Relaxed point defects in La7Pd3 (P63mc)

Each is one defect in a periodic cell, named by the atoms that it adds and removes. Nearby atoms may have rearranged, and its site needn't be the most stable one. Unless it was free, the lattice is the bulk crystal's, which may come from another functional.

Mn in place of one Pd atom (La42MnPd17, net moment 3 μB), relaxed in r2SCAN:
60
Lattice="-10.3548 0 0 5.1774 -8.9676 0 0 0 19.8995" pbc="T T T"
La -5.152 -3.003 0.005
La 0.034 -8.32 0.111
La -2.002 -4.815 0.098
La 2.05 -4.829 0.11
La -5.148 -6.731 1.416
La -8.374 -1.14 1.436
La -1.923 -1.136 1.418
Pd -2.229 -7.281 1.713
Pd 2.278 -7.287 1.735
Pd 0.018 -3.389 1.711
La 0.009 -5.977 3.299
La -7.157 -4.187 3.421
La -3.141 -4.16 3.432
La -5.13 -0.659 3.426
La -3.258 -7.854 4.733
La 3.223 -7.836 4.731
La -0.008 -2.223 4.729
Pd -5.131 -5.63 5.056
Pd -2.872 -1.696 5.052
Mn -7.361 -1.723 5.191
La -0.042 -8.285 6.699
La -1.983 -4.828 6.717
La 1.985 -4.784 6.698
La -5.121 -3.016 6.711
La -5.211 -6.668 8.061
La -2.005 -1.115 8.058
La -8.531 -1.048 8.107
Pd -2.255 -7.257 8.412
Pd 2.233 -7.266 8.365
Pd -0.017 -3.377 8.409
La 0.001 -5.975 9.965
La -3.149 -4.156 10.049
La -7.224 -4.144 10.045
La -5.197 -0.636 10.043
La -3.247 -7.828 11.391
La 3.214 -7.83 11.367
La -0.017 -2.234 11.389
Pd -5.193 -5.574 11.67
Pd -7.44 -1.678 11.677
Pd -2.942 -1.676 11.67
La -5.18 -2.982 13.263
La -0.006 -8.299 13.379
La -2.028 -4.803 13.381
La 2.011 -4.807 13.379
La -5.178 -6.718 14.684
La -8.402 -1.122 14.684
La -1.945 -1.117 14.684
Pd -2.254 -7.273 14.996
Pd 2.252 -7.274 15.006
Pd -0.001 -3.371 14.996
La 0.007 -5.977 16.594
La -7.177 -4.148 16.688
La -3.166 -4.145 16.679
La -5.168 -0.67 16.69
La -3.208 -7.847 17.999
La 3.253 -7.85 17.997
La 0.02 -2.256 17.998
Pd -5.167 -5.594 18.314
Pd -7.406 -1.697 18.317
Pd -2.912 -1.688 18.318
